Relaxed structures from a DFT study of F on O's site in amorphous InGaZnO4

They can include metastable forms and reference structures, such as a clean host or a free molecule. Learned potentials proposed many of the starting structures, and made any amorphous part.

A periodic cell (FGa24In24O95Zn24, charge +1), relaxed in r2SCAN:
168
Lattice="12.9318 0 0 0 12.9318 0 0 0 12.9318" pbc="T T T"
O 11.114 1.639 0.104
In 7.751 3.533 0.159
Zn 2.715 9.665 0.208
O 0.116 6.25 0.312
O 4.469 8.685 0.262
Zn 11.089 6.089 0.383
O 7.917 1.417 0.49
In 6.231 7.093 0.528
O 1.776 11.646 0.452
O 2.414 1.417 0.62
O 7.725 5.6 0.731
O 5.018 0.975 0.839
Ga 1.47 2.979 0.841
Ga 3.172 5.438 0.817
O 1.036 9.129 0.91
Ga 0.171 10.788 1.018
In 5.586 10.239 1.138
O 4.854 5.757 1.383
In 11.031 3.275 1.518
Ga 0.588 7.504 1.569
Ga 8.666 11.584 1.572
Zn 10.417 8.615 1.706
O 6.835 8.671 1.817
Zn 2.652 12.772 1.787
O 6.825 11.825 1.903
O 0.047 2.684 1.984
O 8.938 3.368 1.988
O 2.338 4.183 1.991
O 10.848 5.348 2.223
O 4.052 11.289 2.31
O 1.988 6.613 2.389
O 9.534 10.178 2.378
O 9.621 12.877 2.491
In 8.726 5.453 2.558
O 12.586 11.065 2.738
In 8.399 1.527 2.802
O 12.2 8.088 2.76
In 5.272 0.152 2.929
Zn 5.29 5.325 3.144
O 9.378 7.451 3.059
O 6.423 1.843 3.241
O 3.087 0.762 3.398
Ga 1.454 4.929 3.441
In 8.021 8.983 3.528
Zn 10.884 11.702 3.464
O 2.365 9.081 3.719
Ga 12.905 2.303 3.815
O 11.108 2.714 3.818
O 7.104 5.016 3.838
Ga 2.92 7.369 3.827
Zn 0.37 9.588 3.786
In 11.17 6.591 3.946
Ga 3.632 10.448 3.937
Zn 3.225 2.609 3.96
O 4.69 6.996 4.016
O 4.516 3.928 4.313
O 1.447 3.271 4.356
O 12.839 5.431 4.386
O 5.255 9.733 4.385
O 0.246 0.675 4.593
In 6.424 3.152 4.862
O 9.482 5.178 4.934
O 2.371 5.878 4.898
Ga 1.987 0.224 5.005
O 8.525 2.264 4.999
O 8.186 10.334 5.035
O 5.408 12.512 4.973
Ga 10.037 3.349 5.134
O 2.602 11.439 5.065
O 7.257 7.595 5.219
O 10.68 11.997 5.343
Ga 5.442 8.181 5.361
Ga 7.647 5.771 5.56
Zn 6.456 11.013 5.61
O 0.214 9.587 5.679
Zn 4.216 5.526 5.757
O 3.056 1.49 5.891
Ga 0.862 5.461 6.018
O 11.253 7.185 5.958
Zn 12.113 12.864 6.24
O 6.182 4.844 6.333
Ga 9.4 11.131 6.385
Zn 8.101 1.237 6.626
O 4.36 7.359 6.602
Zn 1.568 10.679 6.561
In 4.811 0.587 6.665
O 6.283 2.124 6.73
Ga 12.597 8.216 6.702
O 7.807 12.225 6.805
O 10.534 3.549 6.874
O 0.606 3.887 6.916
O 1.021 12.575 6.928
O 6.049 9.444 6.976
In 10.395 5.661 7.093
O 9.666 9.412 7.145
O 0.828 6.802 7.241
In 7.918 8.425 7.182
In 2.315 2.779 7.322
O 3.428 4.575 7.313
O 8.41 6.224 7.288
In 5.319 3.746 8.001
O 2.525 9.977 8.028
O 11.801 1.065 8.082
In 4.24 8.835 8.058
O 10.253 11.688 8.093
In 12.116 3.245 8.329
O 4.125 1.984 8.357
O 5.166 12.424 8.398
O 12.379 8.711 8.453
O 8.572 1.211 8.639
Zn 10.795 9.881 8.708
O 11.506 5.312 8.777
Zn 2.846 5.798 8.764
In 7.198 12.388 8.835
In 0.74 0.139 8.942
Ga 10.269 0.381 8.919
O 1.267 2.293 9.086
Zn 12.805 6.674 9.084
Zn 7.819 5.9 9.211
O 7.604 7.862 9.21
O 3.071 7.561 9.354
O 6.707 4.257 9.524
In 1.26 9.417 9.599
Ga 4.455 0.746 9.742
O 0.121 11.208 9.707
O 4.018 4.482 9.872
Zn 7.541 2.361 9.985
O 5.126 9.325 9.995
O 7.737 10.816 9.993
O 1.265 5.349 10.118
O 3.037 12.407 10.135
O 11.258 2.938 10.224
Ga 6.925 9.216 10.192
O 6.317 0.817 10.462
O 9.263 5.856 10.508
O 10.227 9.358 10.55
In 2.268 3.485 10.67
O 10.263 12.796 10.722
O 0.214 7.858 10.812
Zn 4.136 10.891 10.77
Ga 10.092 4.255 10.923
Ga 5.451 4.723 10.988
O 0.207 0.628 11.094
Zn 9.322 10.968 11.145
O 3.605 1.757 11.153
Zn 9.407 7.649 11.154
In 3.977 7.841 11.222
O 2.663 9.636 11.204
Zn 12.003 11.92 11.184
O 8.711 3.048 11.294
O 5.625 6.483 11.485
Ga 12.172 2.178 11.648
Ga 1.031 6.406 11.643
Zn 11.784 8.93 11.751
In 2.119 0.215 11.863
F 7.532 8.57 11.876
O 0.683 3.226 12.109
O 5.834 3.408 12.224
O 5.351 11.318 12.243
Zn 9.52 0.827 12.387
O 2.672 6.642 12.426
In 6.547 0.042 12.591
O 3.203 3.886 12.635
O 10.78 4.386 12.607
O 11.858 10.687 12.631
O 8.584 11.862 12.684
Ga 4.311 2.367 12.81
O 10.512 7.854 12.873

A periodic cell (FGa24In24O95Zn24, charge +1), relaxed in HSE06:
168
Lattice="12.9318 0 0 0 12.9318 0 0 0 12.9318" pbc="T T T"
O 11.1 1.658 0.081
In 7.733 3.521 0.169
Zn 2.721 9.642 0.197
O 0.126 6.304 0.295
O 4.49 8.682 0.256
Zn 11.117 6.09 0.402
O 1.789 11.667 0.436
O 7.901 1.412 0.491
O 2.41 1.429 0.595
In 6.21 7.074 0.551
O 4.997 0.964 0.843
Ga 1.445 2.97 0.84
Ga 3.17 5.427 0.796
O 7.698 5.578 0.756
O 1.066 9.151 0.96
Ga 0.199 10.807 1.016
In 5.592 10.225 1.16
O 4.83 5.762 1.403
In 11.021 3.272 1.512
Ga 0.596 7.522 1.58
Ga 8.649 11.582 1.577
Zn 10.415 8.612 1.71
O 6.824 8.652 1.83
Zn 2.712 12.793 1.752
O 2.267 4.222 1.948
O 6.819 11.815 1.92
O 0.021 2.643 1.965
O 8.936 3.358 1.982
O 10.839 5.342 2.233
O 4.065 11.283 2.327
O 1.966 6.631 2.427
O 9.514 10.173 2.367
O 9.604 12.882 2.48
In 8.726 5.445 2.557
O 12.581 11.067 2.725
In 8.401 1.532 2.805
O 12.19 8.085 2.756
In 5.285 0.136 2.95
O 9.372 7.44 3.058
Zn 5.286 5.328 3.159
O 6.436 1.817 3.259
O 3.105 0.765 3.396
Ga 1.441 4.947 3.438
Zn 10.873 11.7 3.442
In 8.026 8.969 3.526
Ga 12.897 2.294 3.796
O 11.107 2.717 3.815
O 7.11 5.009 3.835
O 2.367 9.081 3.754
Zn 0.369 9.599 3.786
In 11.169 6.594 3.941
Ga 2.911 7.369 3.853
Zn 3.215 2.61 3.988
O 4.678 6.99 4.034
Ga 3.626 10.45 3.951
O 1.432 3.276 4.316
O 4.526 3.915 4.312
O 12.833 5.441 4.395
O 5.238 9.728 4.402
O 0.255 0.678 4.585
In 6.429 3.154 4.853
O 9.478 5.18 4.924
O 2.367 5.864 4.906
Ga 1.994 0.23 4.982
O 8.53 2.27 4.998
O 8.177 10.325 5.017
O 5.405 12.51 4.987
Ga 10.036 3.358 5.126
O 2.603 11.452 5.075
O 7.251 7.588 5.222
O 10.664 11.983 5.321
Ga 5.439 8.178 5.368
Ga 7.65 5.767 5.555
Zn 6.451 10.999 5.612
O 0.208 9.601 5.678
Zn 4.217 5.527 5.768
O 3.037 1.486 5.907
O 11.244 7.207 5.94
Ga 0.858 5.456 6.021
Zn 12.108 12.829 6.21
O 6.197 4.829 6.328
Ga 9.392 11.121 6.371
Zn 8.084 1.226 6.614
O 4.363 7.36 6.607
Zn 1.569 10.689 6.572
In 4.803 0.596 6.658
O 6.274 2.121 6.706
Ga 12.594 8.229 6.692
O 7.817 12.214 6.808
O 10.55 3.58 6.853
O 0.63 3.885 6.925
O 0.984 12.571 6.944
O 6.045 9.429 6.983
In 10.4 5.682 7.069
O 9.623 9.416 7.15
O 0.817 6.816 7.215
In 7.901 8.408 7.178
In 2.329 2.779 7.347
O 3.455 4.557 7.322
O 8.42 6.22 7.278
In 5.334 3.733 7.99
O 2.522 9.938 8.023
O 11.766 1.102 8.097
In 4.243 8.82 8.067
O 10.296 11.688 8.059
In 12.103 3.277 8.316
O 4.14 1.984 8.356
O 12.389 8.739 8.439
O 5.176 12.447 8.377
O 8.555 1.188 8.645
O 11.53 5.342 8.726
Zn 10.772 9.863 8.697
Zn 2.883 5.776 8.789
In 7.185 12.383 8.826
In 0.658 0.184 8.922
Ga 10.251 0.362 8.91
O 1.269 2.294 9.087
Zn 12.83 6.693 9.065
Zn 7.831 5.891 9.206
O 7.577 7.848 9.188
O 3.133 7.533 9.36
O 6.695 4.249 9.517
In 1.264 9.458 9.604
Ga 4.463 0.745 9.747
O 0.169 11.251 9.73
O 4.015 4.459 9.884
Zn 7.538 2.347 10.002
O 5.141 9.318 9.995
O 7.736 10.812 9.965
O 1.279 5.361 10.129
O 11.267 2.991 10.223
Ga 6.935 9.209 10.175
O 3.119 12.387 10.2
O 6.311 0.803 10.476
O 9.282 5.859 10.496
O 10.223 9.36 10.55
In 2.261 3.49 10.682
O 10.263 12.781 10.711
O 0.233 7.886 10.793
Zn 4.174 10.865 10.817
Ga 10.078 4.26 10.951
Ga 5.446 4.706 10.991
O 0.204 0.653 11.091
O 3.588 1.77 11.14
Zn 9.303 10.971 11.137
Zn 9.411 7.644 11.175
In 4.001 7.832 11.222
O 2.678 9.61 11.2
Zn 12.01 11.935 11.191
O 8.691 3.072 11.306
O 5.621 6.459 11.512
Ga 12.165 2.202 11.637
Ga 1.048 6.442 11.632
Zn 11.779 8.935 11.746
In 2.111 0.222 11.84
F 7.552 8.569 11.85
O 0.68 3.236 12.108
O 5.83 3.395 12.23
O 5.4 11.293 12.28
Zn 9.521 0.797 12.413
O 2.68 6.655 12.431
In 6.534 0.042 12.609
O 3.216 3.886 12.628
O 10.782 4.393 12.621
O 11.898 10.688 12.625
O 8.585 11.865 12.692
Ga 4.296 2.355 12.799
O 10.519 7.85 12.874

A periodic cell (FGa24In24O95Zn24, charge -1), relaxed in r2SCAN:
168
Lattice="12.9318 0 0 0 12.9318 0 0 0 12.9318" pbc="T T T"
O 11.116 1.804 0.039
In 7.889 3.581 0.13
Zn 10.923 6.355 0.216
O 4.615 8.601 0.19
Zn 2.706 8.985 0.211
O 0.042 6.21 0.327
O 7.971 1.454 0.545
In 6.249 7.112 0.515
O 1.648 11.847 0.513
O 2.541 1.536 0.638
Ga 3.204 5.467 0.745
O 7.701 5.618 0.765
O 5.043 0.937 0.854
Ga 1.355 2.896 0.904
O 1.077 9.095 1.074
In 5.598 10.227 1.133
Ga 0.228 10.766 1.062
In 11.018 3.451 1.434
O 4.85 5.784 1.389
Ga 0.42 7.465 1.634
Zn 10.472 8.514 1.614
Ga 8.719 11.594 1.556
O 2.266 4.225 1.787
Zn 2.684 12.771 1.799
O 6.812 8.674 1.882
O 6.873 11.801 1.918
O 12.867 2.636 1.997
O 8.968 3.405 2.035
O 10.863 5.443 2.178
O 9.564 10.153 2.344
O 4.092 11.269 2.341
O 1.939 6.629 2.365
O 9.652 12.864 2.528
In 8.741 5.493 2.576
In 8.466 1.553 2.819
O 12.641 11.02 2.802
In 5.333 0.112 2.945
O 12.248 8.057 2.991
Zn 5.281 5.313 3.134
O 9.406 7.467 3.111
O 6.475 1.801 3.283
Ga 1.459 4.929 3.328
O 3.119 0.715 3.412
Zn 10.925 11.649 3.442
In 8.07 9.013 3.51
O 7.08 5.009 3.829
Ga 2.875 7.343 3.817
O 2.378 9.07 3.819
Ga 12.855 2.333 3.859
O 11.09 2.763 3.926
O 4.662 7.007 3.947
Zn 0.36 9.54 3.912
Zn 3.268 2.554 3.989
Ga 3.629 10.445 3.967
In 11.144 6.557 4.064
O 1.491 3.243 4.167
O 4.535 3.895 4.292
O 12.842 5.36 4.319
O 5.253 9.767 4.468
O 0.237 0.695 4.614
O 2.402 5.785 4.799
In 6.44 3.15 4.881
O 9.436 5.196 4.911
Ga 1.969 0.206 5.001
O 5.45 12.497 5.001
O 8.531 2.293 5.052
O 7.228 7.609 5.148
O 2.59 11.429 5.105
Ga 10.023 3.418 5.228
O 8.218 10.203 5.178
Ga 5.428 8.136 5.271
O 10.698 11.956 5.32
Ga 7.622 5.793 5.523
Zn 6.479 10.994 5.674
Zn 4.182 5.512 5.764
O 0.205 9.483 5.824
O 3.048 1.477 5.871
Ga 0.86 5.359 5.938
O 11.311 7.02 6.118
Zn 12.089 12.865 6.247
O 6.145 4.861 6.346
Ga 9.463 11.125 6.433
Zn 8.089 1.249 6.647
O 4.381 7.375 6.561
Zn 1.533 10.655 6.604
In 4.807 0.591 6.662
O 0.572 3.709 6.701
O 6.259 2.133 6.75
Ga 12.706 8.019 6.827
O 7.855 12.215 6.82
O 1.001 12.572 6.94
O 10.449 3.603 6.993
O 1.136 6.744 7.075
In 7.969 8.501 7.085
O 6.106 9.468 7.079
O 8.316 6.343 7.22
In 2.302 2.743 7.322
O 3.308 4.586 7.283
O 9.729 9.448 7.295
In 10.292 5.665 7.446
In 5.197 3.788 8.036
In 4.247 8.863 8.014
O 10.406 11.777 8.032
O 11.809 1.137 8.077
O 2.541 10.02 8.076
In 12.18 3.301 8.295
O 4.085 1.939 8.354
O 5.158 12.409 8.379
O 11.997 5.413 8.544
Zn 2.351 5.977 8.54
O 8.561 1.203 8.642
O 12.424 8.587 8.555
Zn 11.037 10.035 8.741
In 7.18 12.389 8.833
In 0.683 0.147 8.937
Ga 10.278 0.44 8.912
O 1.255 2.322 9.097
Zn 7.61 5.788 9.057
O 3.077 7.575 9.286
O 7.789 7.851 9.336
O 6.629 4.178 9.538
O 9.408 5.367 9.565
O 0.076 11.169 9.637
Zn 12.192 6.897 9.696
In 1.327 9.395 9.678
Ga 4.447 0.709 9.753
O 4.019 4.464 9.786
Zn 7.458 2.382 9.962
O 5.168 9.286 9.964
O 7.764 10.828 9.977
O 11.381 3.033 10.231
O 1.315 5.387 10.244
Ga 6.951 9.24 10.239
O 3.093 12.356 10.223
Zn 9.443 7.707 10.314
O 6.303 0.785 10.459
O 10.311 9.548 10.541
In 2.304 3.545 10.643
O 10.329 12.864 10.71
Ga 10.044 4.2 10.827
Zn 4.169 10.836 10.91
O 0.351 8.056 11.027
O 0.233 0.582 11.077
Ga 5.27 4.6 11.117
In 4.077 7.739 11.083
O 3.61 1.768 11.158
O 10.889 6.983 11.219
Zn 9.33 11.05 11.151
Zn 12.023 11.831 11.201
O 8.758 2.872 11.25
O 2.752 9.57 11.284
O 5.641 6.374 11.47
Ga 12.243 2.148 11.589
Ga 1.023 6.474 11.705
In 2.15 0.249 11.895
F 7.367 8.66 11.961
Zn 11.533 8.8 12.006
O 0.753 3.184 12.123
O 5.961 3.276 12.219
Zn 9.516 0.988 12.281
O 5.463 11.308 12.257
O 3.528 4.073 12.432
O 2.673 6.809 12.496
In 6.603 0.076 12.618
O 10.29 4.57 12.615
O 11.9 10.665 12.682
O 8.615 11.936 12.678
Ga 4.341 2.359 12.83

A periodic cell (FGa24In24O95Zn24, charge -1), relaxed in HSE06:
168
Lattice="12.9318 0 0 0 12.9318 0 0 0 12.9318" pbc="T T T"
O 11.108 1.826 0.023
In 7.858 3.572 0.139
Zn 10.939 6.386 0.183
O 4.632 8.595 0.197
Zn 2.708 8.956 0.2
O 0.052 6.24 0.315
O 7.944 1.455 0.546
In 6.237 7.098 0.532
O 1.667 11.863 0.505
O 2.524 1.55 0.619
Ga 3.204 5.46 0.74
O 7.68 5.598 0.784
O 5.012 0.925 0.857
Ga 1.342 2.907 0.898
O 1.091 9.101 1.085
Ga 0.254 10.777 1.059
In 5.605 10.213 1.157
In 11.013 3.476 1.403
O 4.837 5.786 1.402
Ga 0.414 7.479 1.637
Zn 10.458 8.521 1.609
Ga 8.701 11.604 1.567
O 2.238 4.244 1.777
Zn 2.765 12.791 1.754
O 6.81 8.661 1.895
O 6.865 11.794 1.937
O 12.846 2.655 1.982
O 8.974 3.398 2.016
O 10.856 5.43 2.2
O 9.541 10.159 2.345
O 1.918 6.633 2.383
O 4.111 11.262 2.361
O 9.635 12.875 2.526
In 8.751 5.487 2.571
In 8.475 1.568 2.825
O 12.635 11.015 2.789
In 5.353 0.099 2.973
O 12.253 8.048 3.006
Zn 5.288 5.313 3.143
O 9.4 7.457 3.124
O 6.493 1.781 3.301
Ga 1.445 4.936 3.33
O 3.147 0.723 3.405
Zn 10.911 11.638 3.42
In 8.078 9.001 3.514
Ga 12.846 2.325 3.838
O 7.095 5.005 3.827
Ga 2.865 7.335 3.824
O 2.384 9.063 3.827
O 11.087 2.738 3.947
Zn 0.36 9.54 3.911
Zn 3.259 2.566 4
O 4.65 6.998 3.955
Ga 3.621 10.441 3.978
O 1.477 3.24 4.143
In 11.145 6.555 4.063
O 4.55 3.886 4.292
O 12.838 5.36 4.332
O 5.234 9.761 4.495
O 0.256 0.692 4.592
O 2.396 5.776 4.803
In 6.446 3.155 4.878
O 9.437 5.193 4.915
Ga 1.99 0.213 4.956
O 5.443 12.494 5.02
O 8.528 2.302 5.057
O 2.582 11.436 5.102
Ga 10.023 3.42 5.229
O 7.222 7.605 5.157
O 8.204 10.206 5.158
Ga 5.423 8.125 5.265
O 10.687 11.936 5.302
Ga 7.63 5.79 5.521
Zn 6.47 10.98 5.686
Zn 4.183 5.511 5.772
O 0.221 9.483 5.824
O 3.034 1.469 5.881
Ga 0.857 5.355 5.943
O 11.313 7.027 6.112
Zn 12.097 12.829 6.204
O 6.162 4.85 6.346
Ga 9.449 11.122 6.419
Zn 8.068 1.244 6.643
O 4.39 7.375 6.561
Zn 1.541 10.666 6.618
In 4.799 0.602 6.662
O 6.245 2.133 6.733
O 0.591 3.712 6.719
Ga 12.713 8.024 6.821
O 7.858 12.211 6.827
O 10.459 3.618 6.985
O 0.968 12.565 6.957
O 1.133 6.741 7.074
In 7.952 8.486 7.091
O 6.109 9.459 7.106
O 8.328 6.347 7.212
In 2.307 2.738 7.333
O 3.324 4.566 7.285
O 9.689 9.456 7.289
In 10.297 5.668 7.433
In 5.196 3.779 8.035
In 4.257 8.841 8.025
O 10.422 11.777 8.012
O 11.774 1.161 8.092
O 2.541 9.972 8.076
In 12.17 3.315 8.289
O 4.088 1.935 8.353
O 5.167 12.432 8.368
O 11.998 5.419 8.521
Zn 2.355 5.977 8.539
O 12.425 8.611 8.541
O 8.543 1.185 8.65
Zn 11.002 10.019 8.725
In 7.168 12.388 8.83
In 0.607 0.182 8.919
Ga 10.258 0.425 8.907
Zn 7.626 5.771 9.046
O 1.251 2.319 9.09
O 3.156 7.529 9.284
O 7.793 7.85 9.331
O 6.618 4.171 9.528
O 9.413 5.346 9.547
Zn 12.207 6.909 9.668
In 1.327 9.435 9.689
O 0.118 11.204 9.66
Ga 4.452 0.71 9.761
O 4.017 4.434 9.791
Zn 7.457 2.378 9.982
O 5.181 9.277 9.974
O 7.751 10.835 9.972
O 11.384 3.059 10.229
Ga 6.959 9.238 10.232
O 1.325 5.392 10.25
Zn 9.441 7.738 10.326
O 3.166 12.34 10.29
O 6.296 0.777 10.475
O 10.306 9.573 10.543
In 2.297 3.549 10.646
O 10.323 12.86 10.705
Ga 10.043 4.211 10.832
O 0.375 8.066 11.001
Zn 4.201 10.811 10.955
O 0.232 0.605 11.072
O 3.586 1.779 11.148
Ga 5.26 4.591 11.115
In 4.095 7.731 11.087
O 10.907 6.99 11.168
Zn 9.308 11.069 11.152
Zn 12.025 11.846 11.204
O 8.746 2.902 11.271
O 2.769 9.54 11.276
O 5.633 6.357 11.493
Ga 12.239 2.167 11.579
Ga 1.035 6.492 11.698
In 2.137 0.255 11.878
F 7.403 8.647 11.94
Zn 11.547 8.812 11.987
O 0.749 3.193 12.117
O 5.943 3.273 12.225
Zn 9.511 0.982 12.304
O 5.5 11.285 12.297
O 3.52 4.069 12.436
O 2.682 6.808 12.498
In 6.586 0.075 12.637
O 10.314 4.599 12.607
O 11.934 10.675 12.678
O 8.611 11.953 12.693
Ga 4.32 2.35 12.818
